Relaxed structures from a DFT study of a Si dangling bond (backed by two C and one N) near the interface of nitrided SiO2 on 4H-SiC(11-20)

They can include metastable forms and reference structures, such as a clean host or a free molecule. Learned potentials proposed many of the starting structures, and made any amorphous part.

A reaction's end (C68H5N12O61Si107, net moment 1 μB), relaxed in r2SCAN:
253
Lattice="10.6618 0 0 0 10.0772 0 0.2082 1.0451 27.3764" pbc="T T T"
C 2.743 2.098 0.514
Si 2.64 0.162 0.582
Si 8.011 0.424 0.731
Si 9.922 5.414 0.677
Si 6.194 7.822 0.711
C 6.309 9.7 0.681
Si 6.253 2.865 0.787
N 0.853 4.707 0.807
Si 4.591 5.297 0.777
Si 0.927 7.84 0.776
N 0.998 9.611 0.835
N 7.845 2.168 0.91
Si 1.094 2.971 0.899
N 6.214 4.617 0.887
N 4.619 7.053 0.889
N 9.986 7.161 0.888
C 10.67 2.113 2.146
C 8.93 4.68 2.122
C 3.62 9.661 2.115
C 8.958 9.708 2.144
Si 0.077 0.235 2.175
Si 5.371 0.282 2.191
C 5.325 2.162 2.238
Si 3.523 2.78 2.194
Si 8.902 2.79 2.186
C 3.603 4.673 2.216
Si 1.822 5.244 2.2
Si 7.158 5.292 2.198
C 1.87 7.153 2.213
C 7.196 7.18 2.15
Si 3.639 7.756 2.202
Si 8.968 7.811 2.181
Si 2.724 0.224 3.708
Si 8.066 0.261 3.73
C 2.703 2.11 3.738
C 8.057 2.162 3.75
Si 0.943 2.776 3.694
Si 9.822 5.295 3.728
C 9.826 7.196 3.743
Si 0.959 7.796 3.747
Si 6.293 7.81 3.731
C 0.942 9.689 3.735
C 6.284 9.702 3.719
Si 6.26 2.775 3.756
C 0.926 4.663 3.752
C 6.286 4.669 3.758
Si 4.5 5.288 3.757
C 4.515 7.187 3.762
Si 5.393 0.248 5.267
Si 0.064 0.255 5.276
C 0.057 2.146 5.266
C 5.382 2.142 5.287
Si 3.601 2.755 5.272
Si 8.945 2.77 5.284
C 3.604 4.648 5.284
C 8.939 4.66 5.272
Si 1.824 5.282 5.28
Si 7.165 5.289 5.287
C 1.842 7.178 5.284
C 7.174 7.186 5.271
Si 3.62 7.803 5.288
Si 8.949 7.81 5.28
C 3.616 9.687 5.262
C 8.946 9.699 5.269
C 2.718 2.14 6.819
C 8.051 2.145 6.825
Si 0.941 2.763 6.809
Si 6.274 2.768 6.818
C 0.944 4.652 6.822
C 6.275 4.657 6.824
Si 4.497 5.282 6.82
Si 9.833 5.287 6.811
C 4.505 7.178 6.826
C 9.837 7.182 6.816
Si 0.952 7.805 6.815
Si 6.281 7.806 6.809
C 0.948 9.693 6.821
C 6.279 9.694 6.807
Si 2.724 10.324 6.808
Si 8.057 10.329 6.812
C 1.841 7.179 8.35
C 7.173 7.181 8.343
Si 8.949 7.804 8.35
Si 5.39 10.327 8.343
C 5.383 2.144 8.352
C 10.716 2.139 8.355
Si 3.606 2.765 8.359
Si 8.94 2.764 8.362
C 3.608 4.654 8.359
C 8.941 4.654 8.354
Si 1.832 5.282 8.354
Si 7.166 5.288 8.355
Si 3.616 7.804 8.359
C 3.612 9.694 8.354
C 8.947 9.693 8.353
Si 10.723 10.324 8.364
C 2.715 2.14 9.909
C 8.046 2.141 9.906
Si 0.935 2.759 9.897
Si 6.269 2.768 9.885
C 0.941 4.648 9.894
C 6.276 4.657 9.894
Si 4.501 5.286 9.891
Si 9.827 5.28 9.893
C 4.513 7.183 9.9
C 9.842 7.176 9.884
Si 0.959 7.8 9.885
Si 6.289 7.806 9.879
C 0.95 9.689 9.916
C 6.281 9.694 9.875
Si 2.726 10.321 9.902
Si 8.059 10.324 9.892
C 10.708 2.133 11.438
C 5.386 2.152 11.42
Si 3.596 2.769 11.45
C 8.927 4.645 11.442
C 3.623 4.662 11.431
Si 1.836 5.272 11.423
Si 7.154 5.29 11.431
C 1.853 7.179 11.41
C 7.181 7.187 11.411
Si 3.634 7.804 11.443
Si 8.968 7.804 11.418
C 8.944 9.696 11.436
Si 5.402 10.328 11.406
Si 8.924 2.751 11.456
C 3.615 9.7 11.451
Si 10.721 10.313 11.467
C 6.297 9.697 12.948
C 2.67 2.148 13.034
C 8.023 2.13 13.037
Si 0.894 2.725 13.005
Si 6.255 2.775 12.975
C 0.935 4.629 12.972
C 6.27 4.664 13.011
Si 4.485 5.294 12.991
Si 9.848 5.287 12.952
C 4.557 7.176 13.013
C 9.892 7.174 12.953
Si 0.999 7.792 12.965
Si 6.323 7.801 12.969
Si 2.709 10.34 12.998
Si 8.074 10.302 13.003
C 0.955 9.68 13.071
N 2.016 7.109 14.235
N 10.58 2.006 14.323
N 5.229 2.145 14.255
N 3.497 4.629 14.309
N 7.326 7.142 14.272
N 9.012 9.582 14.344
Si 1.886 5.374 14.404
Si 8.94 7.82 14.43
Si 5.349 10.458 14.364
Si 8.995 2.767 14.533
Si 3.646 2.876 14.461
C 9.002 4.671 14.543
Si 7.245 5.382 14.457
Si 3.591 7.825 14.475
C 3.652 9.69 14.477
Si 10.603 10.33 14.553
H 3.143 10.047 15.382
O 6.344 10.11 15.581
O 0.925 5.157 15.726
O 9.647 7.114 15.745
H 8.416 2.274 15.802
O 6.463 4.93 15.802
Si 9.985 5.504 15.908
O 4.175 7.323 15.91
O 3.144 2.523 15.991
O 0.448 9.884 16.069
O 4.154 4.683 17.128
Si 5.739 5.048 17.221
Si 6.392 10.008 17.16
Si 3.334 3.32 17.404
O 9.554 5.062 17.409
Si 4.638 7.591 17.43
O 5.134 9.116 17.634
O 7.769 9.32 17.585
Si 0.534 9.955 17.699
O 6.418 1.403 17.777
O 5.843 6.562 17.764
O 0.396 1.429 18.107
O 1.898 3.573 18.077
O 6.407 3.995 18.243
O 1.95 9.411 18.263
O 4.218 2.499 18.5
O 3.435 7.324 18.479
O 10.082 9.135 18.562
Si 5.826 2.561 18.703
Si 0.941 2.647 18.994
Si 9.878 5.004 18.987
Si 8.529 9.271 19
O 0.452 6 19.348
Si 2.74 8.496 19.343
O 10.312 3.511 19.434
O 7.91 8.012 19.798
O 8.62 5.474 19.904
O 8.262 10.578 19.934
O 3.92 9.329 20.065
O 6.299 2.325 20.217
O 1.809 2.138 20.26
O 1.79 7.888 20.512
Si 0.677 6.757 20.764
Si 8.441 6.845 20.766
Si 7.198 1.194 20.945
O 9.91 7.357 21.255
O 6.137 10.141 21.448
Si 4.55 9.783 21.474
Si 2.342 1.826 21.732
O 3.746 1.052 21.854
O 1.069 5.697 21.945
O 7.458 6.618 22.019
O 8.049 1.949 22.108
O 1.173 0.957 22.458
O 4.287 8.588 22.531
O 2.613 3.178 22.601
O 9.666 4.122 22.609
O 6.988 4.21 22.921
Si 8.314 3.274 23.004
Si 10.826 5.135 23.166
Si 6.826 5.79 23.272
O 5.295 6.308 23.531
Si 4.922 7.879 23.833
O 10.186 6.335 24.004
O 6.365 8.554 24.057
Si 1.035 10.804 24.052
Si 2.335 3.357 24.179
O 1.123 4.44 24.293
O 10.144 10.719 24.436
O 8.607 2.789 24.534
O 1.902 9.539 24.501
O 7.676 5.98 24.646
O 1.693 2.011 24.804
O 8.867 8.266 24.992
O 7.56 10.528 25.048
O 3.599 3.773 25.064
Si 9.071 6.669 25.108
O 3.986 8.182 25.126
Si 8.892 1.332 25.168
Si 7.413 8.932 25.197
Si 2.835 9.139 25.768
H 0.433 3.988 25.896
Si 4.055 3.991 26.612
O 9.484 6.154 26.577
O 6.919 8.389 26.623
O 3.384 10.457 26.595
O 9.21 1.438 26.756
H 10.378 2.809 26.779
O 5.612 3.485 26.808
O 0.254 3.636 26.797
O 4.113 5.62 26.841
O 1.855 8.353 26.784
H 5.969 11.094 27.174

A reaction's end (C68H5N12O61Si107, net moment 1 μB), relaxed in r2SCAN:
253
Lattice="10.6618 0 0 0 10.0772 0 0.2082 1.0451 27.3764" pbc="T T T"
Si 2.636 0.188 0.594
C 2.718 2.152 0.555
Si 8.002 0.41 0.727
Si 0.943 2.893 0.653
Si 9.948 5.385 0.687
Si 6.202 7.833 0.703
C 6.292 9.703 0.706
Si 6.263 2.865 0.781
Si 4.588 5.304 0.777
Si 0.933 7.854 0.755
N 7.843 2.156 0.913
N 6.211 4.618 0.894
N 0.879 4.651 0.858
N 4.63 7.054 0.901
N 10.017 7.127 0.929
N 1.016 9.618 0.861
C 0.044 2.139 2.134
C 8.931 4.673 2.124
C 7.205 7.183 2.148
C 3.616 9.675 2.126
Si 0.076 0.251 2.17
Si 5.37 0.278 2.201
C 5.343 2.161 2.244
Si 3.581 2.762 2.2
Si 8.91 2.784 2.17
C 3.583 4.659 2.218
Si 1.82 5.293 2.204
Si 7.163 5.296 2.195
C 1.872 7.172 2.222
Si 3.644 7.768 2.203
Si 8.978 7.81 2.189
C 8.962 9.711 2.153
Si 2.717 0.232 3.709
Si 8.069 0.26 3.733
C 2.693 2.132 3.725
C 8.064 2.162 3.749
Si 0.918 2.766 3.724
C 0.934 4.658 3.748
Si 9.821 5.294 3.726
Si 6.296 7.812 3.73
C 0.936 9.7 3.742
C 6.285 9.704 3.727
Si 6.27 2.78 3.761
C 6.284 4.674 3.757
Si 4.494 5.289 3.76
C 4.516 7.189 3.763
C 9.829 7.196 3.754
Si 0.958 7.807 3.754
Si 0.059 0.252 5.283
Si 5.393 0.252 5.271
C 0.049 2.146 5.276
C 5.381 2.147 5.287
Si 3.599 2.764 5.273
Si 8.937 2.773 5.288
C 3.603 4.654 5.289
C 8.938 4.663 5.273
Si 1.825 5.286 5.285
Si 7.163 5.296 5.288
C 1.841 7.183 5.289
C 7.174 7.19 5.274
Si 3.619 7.81 5.288
Si 8.948 7.813 5.287
C 3.613 9.699 5.263
C 8.944 9.701 5.277
C 2.716 2.146 6.819
C 8.048 2.15 6.828
Si 0.94 2.769 6.817
Si 6.27 2.773 6.822
C 0.941 4.658 6.824
C 6.274 4.663 6.826
Si 4.496 5.289 6.824
Si 9.83 5.292 6.816
C 4.503 7.186 6.827
C 9.835 7.186 6.823
Si 0.95 7.809 6.822
Si 6.279 7.812 6.812
C 0.947 9.698 6.827
C 6.277 9.7 6.812
Si 2.722 10.329 6.813
Si 8.054 10.332 6.817
C 7.171 7.187 8.346
Si 5.388 10.332 8.348
C 5.381 2.149 8.355
C 10.714 2.145 8.359
Si 3.604 2.771 8.363
Si 8.937 2.77 8.367
C 3.607 4.66 8.361
C 8.939 4.659 8.357
Si 1.83 5.29 8.359
Si 7.164 5.294 8.359
C 1.839 7.184 8.354
Si 3.615 7.811 8.363
Si 8.947 7.809 8.355
C 3.61 9.7 8.358
C 8.944 9.699 8.358
Si 10.721 10.329 8.37
C 2.713 2.146 9.912
C 8.044 2.147 9.909
Si 0.933 2.765 9.902
Si 6.267 2.774 9.89
C 0.939 4.654 9.896
C 6.274 4.663 9.897
Si 4.499 5.292 9.895
Si 9.825 5.286 9.898
C 4.511 7.189 9.902
C 9.84 7.182 9.889
Si 0.957 7.806 9.89
Si 6.288 7.812 9.883
C 0.948 9.695 9.921
C 6.28 9.7 9.879
Si 2.724 10.327 9.907
Si 8.057 10.33 9.898
C 10.706 2.14 11.441
C 5.384 2.159 11.422
C 3.62 4.668 11.434
C 8.925 4.651 11.445
Si 1.834 5.278 11.427
Si 7.152 5.297 11.435
C 1.851 7.185 11.414
C 7.179 7.193 11.414
Si 3.632 7.81 11.446
Si 8.967 7.81 11.424
C 8.942 9.702 11.44
Si 5.4 10.334 11.411
Si 3.594 2.776 11.454
Si 8.922 2.757 11.461
C 3.613 9.707 11.454
Si 10.72 10.319 11.473
C 8.021 2.136 13.04
C 2.668 2.155 13.038
Si 0.893 2.732 13.009
Si 6.253 2.781 12.979
C 0.933 4.636 12.975
C 6.268 4.671 13.014
Si 4.483 5.3 12.995
Si 9.846 5.293 12.956
C 4.555 7.183 13.013
C 9.89 7.181 12.956
Si 0.998 7.799 12.971
Si 6.321 7.808 12.973
C 6.295 9.703 12.95
Si 2.708 10.347 13.003
Si 8.072 10.309 13.009
C 0.953 9.687 13.075
N 2.016 7.116 14.238
N 10.577 2.014 14.325
N 5.227 2.152 14.257
N 3.494 4.636 14.311
N 7.325 7.148 14.274
N 9.012 9.589 14.348
Si 1.884 5.38 14.409
Si 8.938 7.827 14.436
Si 5.35 10.465 14.37
Si 8.993 2.775 14.537
Si 3.645 2.883 14.467
C 8.999 4.678 14.544
Si 7.243 5.389 14.462
Si 3.592 7.831 14.477
C 3.652 9.697 14.481
Si 10.602 10.338 14.56
H 3.142 10.052 15.387
O 6.351 10.12 15.58
O 0.921 5.164 15.728
O 9.645 7.12 15.747
H 8.413 2.281 15.805
O 6.462 4.936 15.805
Si 9.98 5.509 15.914
O 4.186 7.326 15.904
O 3.144 2.529 15.995
O 0.449 9.897 16.074
O 4.155 4.688 17.128
Si 5.739 5.053 17.227
Si 6.398 10.019 17.161
Si 3.334 3.327 17.412
O 9.541 5.061 17.407
Si 4.641 7.598 17.427
O 5.141 9.122 17.625
O 7.779 9.34 17.586
Si 0.537 9.974 17.706
O 6.414 1.415 17.773
O 5.843 6.569 17.766
O 0.39 1.448 18.109
O 1.899 3.584 18.081
O 6.408 4.002 18.248
O 1.96 9.438 18.262
O 4.22 2.507 18.506
O 3.427 7.335 18.461
O 10.088 9.146 18.565
Si 5.829 2.567 18.712
Si 0.942 2.66 19.003
Si 9.872 5.021 18.987
Si 8.535 9.287 19.005
O 0.438 6.036 19.32
Si 2.746 8.509 19.336
O 10.317 3.534 19.441
O 7.903 8.028 19.793
O 8.616 5.492 19.905
O 8.278 10.596 19.937
O 3.942 9.319 20.055
O 6.305 2.328 20.221
O 1.81 2.143 20.261
O 1.789 7.906 20.499
Si 0.667 6.782 20.743
Si 8.436 6.866 20.767
Si 7.212 1.205 20.955
O 9.906 7.389 21.241
O 6.16 10.135 21.44
Si 4.572 9.785 21.462
Si 2.37 1.831 21.728
O 3.78 1.064 21.819
O 1.05 5.706 21.905
O 7.46 6.638 22.025
O 8.05 1.967 22.117
O 1.223 0.943 22.461
O 4.297 8.599 22.527
O 2.661 3.185 22.583
O 9.664 4.126 22.613
O 6.985 4.231 22.917
Si 8.308 3.29 23.023
Si 10.832 5.142 23.145
Si 6.831 5.807 23.28
O 5.296 6.318 23.541
Si 4.939 7.896 23.828
O 10.196 6.341 23.992
O 6.392 8.543 24.039
Si 1.053 10.832 24.06
Si 2.36 3.377 24.158
O 1.169 4.47 24.233
O 10.153 10.814 24.403
O 8.567 2.832 24.562
O 1.871 9.544 24.554
O 7.689 5.99 24.653
O 1.769 2.016 24.78
O 7.573 10.549 24.941
O 8.884 8.274 24.986
O 3.611 3.8 25.068
Si 9.09 6.677 25.103
O 4.02 8.236 25.125
Si 8.892 1.374 25.176
Si 7.437 8.966 25.166
Si 2.861 9.167 25.781
H 0.407 4.057 25.91
H 10.577 9.473 26.449
Si 4.042 4.017 26.614
O 9.526 6.177 26.576
O 6.933 8.445 26.607
O 3.391 10.502 26.607
O 0.246 3.576 26.733
O 9.118 1.296 26.764
O 5.592 3.491 26.825
O 4.113 5.644 26.841
O 1.972 8.327 26.841
H 5.964 11.095 27.19

A reaction's end (C68H5N12O61Si107, net moment 1 μB), relaxed in HSE06:
253
Lattice="10.6618 0 0 0 10.0772 0 0.2082 1.0451 27.3764" pbc="T T T"
C 2.748 2.085 0.54
Si 2.643 0.153 0.623
Si 9.918 5.402 0.687
Si 6.187 7.813 0.737
C 6.292 9.689 0.717
Si 7.989 0.41 0.765
Si 6.252 2.856 0.82
N 0.839 4.679 0.827
Si 4.59 5.282 0.804
Si 0.924 7.835 0.788
N 7.847 2.159 0.94
Si 1.093 2.946 0.922
N 6.21 4.605 0.917
N 4.618 7.037 0.915
N 9.989 7.148 0.908
N 0.998 9.605 0.862
C 8.924 4.671 2.139
C 3.615 9.646 2.146
Si 0.071 0.226 2.197
Si 5.363 0.27 2.222
C 10.662 2.104 2.176
Si 3.522 2.768 2.216
Si 8.897 2.782 2.22
C 3.594 4.659 2.236
Si 1.81 5.228 2.213
Si 7.154 5.282 2.222
C 1.866 7.138 2.221
C 7.195 7.169 2.17
Si 3.636 7.739 2.223
Si 8.968 7.796 2.198
C 8.953 9.695 2.164
C 5.322 2.149 2.265
Si 2.717 0.212 3.727
Si 8.061 0.249 3.747
Si 0.935 2.765 3.716
Si 9.818 5.285 3.74
Si 6.29 7.798 3.746
C 6.28 9.69 3.739
C 2.695 2.098 3.753
C 8.049 2.15 3.772
Si 6.255 2.765 3.777
C 0.921 4.652 3.766
C 6.28 4.658 3.776
Si 4.494 5.276 3.773
C 4.513 7.174 3.778
C 9.825 7.185 3.757
Si 0.956 7.783 3.757
C 0.936 9.677 3.752
Si 0.058 0.244 5.289
Si 5.387 0.237 5.281
C 0.05 2.135 5.281
C 5.374 2.131 5.301
Si 3.595 2.744 5.283
Si 8.94 2.76 5.3
C 3.599 4.637 5.295
C 8.934 4.65 5.281
Si 1.821 5.272 5.29
Si 7.162 5.28 5.3
C 1.84 7.168 5.292
C 7.173 7.176 5.282
Si 3.616 7.793 5.299
Si 8.946 7.8 5.291
C 3.611 9.677 5.276
C 8.942 9.688 5.282
C 2.711 2.13 6.827
C 8.044 2.136 6.834
Si 0.935 2.754 6.817
Si 6.268 2.76 6.827
C 0.939 4.643 6.827
C 6.27 4.648 6.832
Si 4.493 5.273 6.827
Si 9.83 5.279 6.817
C 4.503 7.168 6.832
C 9.835 7.173 6.822
Si 0.948 7.795 6.82
Si 6.277 7.797 6.815
C 0.944 9.684 6.829
C 6.275 9.685 6.816
Si 2.718 10.315 6.817
Si 8.051 10.32 6.82
C 7.171 7.173 8.345
Si 5.384 10.319 8.347
C 5.375 2.135 8.355
C 10.709 2.131 8.359
Si 3.599 2.757 8.363
Si 8.934 2.757 8.366
C 3.603 4.646 8.361
C 8.936 4.646 8.356
Si 1.828 5.275 8.356
Si 7.163 5.28 8.358
C 1.839 7.17 8.35
Si 3.613 7.797 8.361
Si 8.946 7.796 8.351
C 3.608 9.686 8.358
C 8.942 9.685 8.356
Si 10.717 10.316 8.368
C 2.708 2.133 9.909
C 8.038 2.134 9.905
Si 0.929 2.752 9.895
Si 6.263 2.762 9.883
C 0.936 4.641 9.891
C 6.271 4.651 9.892
Si 4.497 5.28 9.888
Si 9.823 5.274 9.891
C 4.511 7.176 9.897
C 9.84 7.169 9.881
Si 0.955 7.793 9.881
Si 6.286 7.8 9.875
C 0.945 9.683 9.916
C 6.277 9.687 9.874
Si 2.72 10.315 9.901
Si 8.053 10.318 9.891
C 5.378 2.147 11.412
C 10.699 2.127 11.43
Si 3.589 2.764 11.445
C 8.921 4.639 11.435
C 3.617 4.656 11.424
Si 1.832 5.267 11.415
Si 7.149 5.285 11.425
C 1.851 7.174 11.401
C 7.179 7.182 11.402
Si 3.631 7.798 11.436
Si 8.965 7.799 11.41
C 3.611 9.695 11.445
C 8.939 9.691 11.43
Si 5.397 10.323 11.401
Si 8.916 2.745 11.45
Si 10.716 10.308 11.464
Si 9.843 5.284 12.939
C 9.892 7.17 12.938
C 6.294 9.692 12.938
C 2.661 2.144 13.025
C 8.015 2.126 13.026
Si 0.886 2.72 12.992
Si 6.247 2.771 12.962
C 0.927 4.624 12.959
C 6.263 4.661 13.002
Si 4.478 5.289 12.979
C 4.556 7.171 12.999
Si 0.997 7.789 12.952
Si 6.321 7.797 12.955
Si 2.704 10.337 12.986
Si 8.07 10.299 12.993
C 0.95 9.677 13.065
N 5.216 2.143 14.235
N 2.016 7.105 14.215
N 7.327 7.139 14.25
N 10.569 2.005 14.303
N 3.486 4.626 14.291
N 9.011 9.578 14.329
Si 5.343 10.46 14.348
Si 3.638 2.876 14.447
Si 1.879 5.373 14.385
Si 7.243 5.384 14.442
Si 8.938 7.817 14.408
Si 8.99 2.768 14.514
C 8.997 4.67 14.525
Si 3.588 7.823 14.455
C 3.648 9.688 14.461
Si 10.595 10.333 14.544
H 3.139 10.043 15.366
O 6.336 10.131 15.569
O 0.915 5.164 15.703
O 9.641 7.114 15.721
H 8.416 2.278 15.785
O 6.467 4.947 15.793
Si 9.979 5.508 15.888
O 4.173 7.327 15.887
O 3.147 2.529 15.98
O 0.434 9.919 16.07
O 4.156 4.686 17.104
Si 6.38 10.024 17.146
Si 5.735 5.058 17.206
Si 3.336 3.329 17.391
O 9.542 5.074 17.387
Si 4.625 7.599 17.407
O 5.127 9.121 17.605
O 7.758 9.35 17.578
Si 0.525 9.992 17.698
O 6.398 1.415 17.767
O 5.823 6.569 17.754
O 0.395 1.46 18.121
O 1.907 3.586 18.07
O 6.402 4.007 18.227
O 1.942 9.448 18.258
O 3.409 7.345 18.438
O 4.216 2.517 18.492
O 10.066 9.176 18.553
Si 5.822 2.577 18.694
Si 0.943 2.682 18.998
Si 9.871 5.044 18.962
Si 8.515 9.301 18.993
O 0.425 6.068 19.296
Si 2.738 8.516 19.318
O 10.323 3.563 19.422
O 7.886 8.039 19.776
O 8.619 5.51 19.889
O 8.249 10.599 19.935
O 3.945 9.304 20.043
O 6.296 2.346 20.205
O 1.794 2.185 20.278
O 1.778 7.925 20.483
Si 0.647 6.811 20.718
Si 8.426 6.882 20.746
Si 7.193 1.224 20.945
O 9.89 7.421 21.216
O 6.128 10.175 21.449
Si 4.553 9.773 21.456
Si 2.346 1.847 21.736
O 3.707 1.012 21.823
O 1.017 5.736 21.875
O 7.455 6.647 22.007
O 8.052 1.984 22.095
O 1.152 1.049 22.498
O 4.305 8.583 22.516
O 2.713 3.166 22.611
O 9.704 4.116 22.675
O 7.011 4.243 22.902
Si 8.323 3.295 23.015
Si 0.192 5.186 23.155
Si 6.835 5.817 23.264
O 5.297 6.315 23.53
Si 4.913 7.883 23.832
O 10.184 6.368 23.995
O 6.354 8.542 24.084
Si 1.007 10.904 24.085
Si 2.382 3.453 24.155
O 1.285 4.613 24.192
O 8.541 2.786 24.545
O 1.915 9.676 24.538
O 10.129 10.764 24.48
O 7.684 5.997 24.637
O 1.593 2.172 24.826
O 8.861 8.268 25.029
O 7.535 10.514 25.047
O 3.641 3.745 25.091
Si 9.08 6.67 25.116
O 3.95 8.21 25.102
Si 8.843 1.344 25.188
Si 7.404 8.922 25.219
Si 2.829 9.176 25.779
H 0.827 2.955 26.099
Si 4.068 3.979 26.641
O 9.48 6.147 26.588
O 6.906 8.396 26.647
O 3.391 10.468 26.63
O 9.142 1.428 26.776
O 0.342 3.475 26.787
O 5.619 3.471 26.844
O 1.841 8.381 26.778
O 4.119 5.604 26.869
H 10.176 2.98 26.956
H 5.958 11.085 27.208
